Relaxed surfaces of KCuSnSe3 (C2/c)

Miller indices refer to the conventional cell with roughly a = 11.4 Å, b = 11.4 Å, c = 20.9 Å, beta = 97.8°. A slab's termination, or an adsorbate's site, needn't be the most stable one. Unless it was free, the lattice is the bulk crystal's, which may come from another functional.

A (001) slab (8 Cu, 8 K, 24 Se and 8 Sn atoms), relaxed in r2SCAN+rVV10:
48
Lattice="8.0845 0 0 -0.0004 8.0845 0 0 0 34.1382" pbc="T T F"
Se 4.049 7.069 7.739
Se 8.076 7.069 7.738
K 4.049 3.034 9.014
K 8.076 3.035 9.013
Sn 2.02 7.072 9.376
Sn 6.062 7.072 9.382
Se 2.02 1.138 10.676
Se 6.062 1.126 10.716
Se 2.02 4.925 10.681
Se 6.062 4.938 10.721
Cu 0.02 0.983 12.027
Cu 4.02 0.984 12.027
Cu 0.02 5.081 12.03
Cu 4.02 5.08 12.031
Se 4.179 3.031 13.322
Se 7.947 3.031 13.32
Se 4.194 7.076 13.374
Se 7.931 7.075 13.374
Sn 2.021 3.03 14.602
Sn 2.021 7.076 14.614
K 6.063 1.021 15.175
K 6.062 5.043 15.168
Se 2.02 1.02 16.271
Se 2.02 5.043 16.268
Se 6.064 3.041 17.87
Se 6.064 7.064 17.867
K 2.022 3.042 18.97
K 2.021 7.063 18.963
Sn 6.063 1.009 19.524
Sn 6.063 5.054 19.536
Se 0.153 1.009 20.765
Se 3.89 1.009 20.765
Se 0.137 5.054 20.818
Se 3.905 5.054 20.817
Cu 4.064 3.004 22.107
Cu 8.064 3.004 22.108
Cu 4.064 7.101 22.111
Cu 8.064 7.101 22.111
Se 2.022 3.147 23.418
Se 2.022 6.959 23.423
Se 6.064 3.16 23.457
Se 6.064 6.946 23.462
Sn 2.022 1.012 24.756
Sn 6.064 1.012 24.762
K 0.008 5.05 25.126
K 4.035 5.05 25.124
Se 0.008 1.016 26.4
Se 4.035 1.016 26.4

A (001) slab (16 Cu, 16 K, 48 Se and 16 Sn atoms), relaxed in r2SCAN+rVV10 with the first 52 atoms held:
96
Lattice="8.0845 0 0 -0.0004 8.0845 0 0 0 54.2881" pbc="T T F"
Se 2.02 1.017 16.283
Se 2.021 5.046 16.28
Se 6.063 3.038 17.858
Se 6.064 7.067 17.855
K 2.023 3.037 18.972
K 2.023 7.063 18.966
Sn 6.066 1.01 19.518
Sn 6.065 5.055 19.52
Se 0.155 1.007 20.763
Se 3.894 1.005 20.765
Se 3.908 5.049 20.806
Se 0.139 5.051 20.803
Cu 4.071 3.004 22.107
Cu 8.07 3.006 22.104
Cu 4.069 7.09 22.109
Cu 8.067 7.092 22.107
Se 2.026 3.167 23.407
Se 6.07 3.181 23.448
Se 2.024 6.936 23.41
Se 6.068 6.921 23.45
Sn 2.021 1.01 24.693
Sn 6.066 1.009 24.695
K 0.012 5.052 25.247
K 4.038 5.052 25.241
Se 0.008 1.01 26.358
Se 4.037 1.012 26.355
Se 2.029 5.054 27.933
Se 6.058 5.056 27.93
K 2.028 1.014 29.047
K 6.054 1.014 29.041
Sn 0 5.057 29.593
Sn 4.045 5.056 29.595
Se 8.08 2.885 30.84
Se 8.082 7.23 30.838
Se 4.04 2.899 30.881
Se 4.041 7.214 30.878
Cu 1.994 3.062 32.181
Cu 6.081 3.06 32.184
Cu 1.997 7.061 32.179
Cu 6.082 7.059 32.181
Se 2.157 1.017 33.482
Se 5.927 1.015 33.485
Se 2.171 5.061 33.523
Se 5.911 5.059 33.525
Sn 0.001 1.011 34.768
Sn 0 5.056 34.77
K 4.042 3.029 35.316
K 4.043 7.087 35.322
Se 0.003 3.028 36.43
Se 0.001 7.084 36.433
Se 4.045 1.02 38.008
Se 4.046 5.049 38.005
Se 4.051 7.059 7.745
Se 8.075 7.079 7.745
K 4.052 3.036 9.026
K 8.075 3.034 9.025
Sn 2.021 7.072 9.382
Sn 6.063 7.073 9.393
Se 2.022 1.139 10.681
Se 6.063 1.125 10.727
Se 2.021 4.925 10.686
Se 6.064 4.938 10.732
Cu 0.023 0.984 12.034
Cu 4.02 0.984 12.035
Cu 0.022 5.08 12.038
Cu 4.02 5.079 12.039
Se 4.176 3.031 13.33
Se 7.951 3.031 13.329
Se 4.192 7.075 13.378
Se 7.934 7.075 13.377
Sn 2.021 3.03 14.616
Sn 2.021 7.075 14.623
K 6.064 1.021 15.169
K 6.063 5.043 15.164
K 0.002 1.023 39.124
K 0.002 5.045 39.119
Sn 4.045 3.036 39.673
Sn 4.044 7.075 39.665
Se 1.873 7.076 40.91
Se 6.216 7.075 40.911
Se 1.889 3.036 40.958
Se 6.2 3.035 40.959
Cu 2.046 0.987 42.25
Cu 6.043 0.986 42.25
Cu 2.046 5.082 42.253
Cu 6.043 5.082 42.254
Se 0.002 1.128 43.556
Se 4.045 1.141 43.602
Se 0.003 4.941 43.561
Se 4.044 4.927 43.607
Sn 0.002 7.078 44.895
Sn 4.045 7.078 44.906
K 2.014 3.03 45.262
K 6.076 3.032 45.263
Se 2.014 7.092 46.543
Se 6.075 7.072 46.543
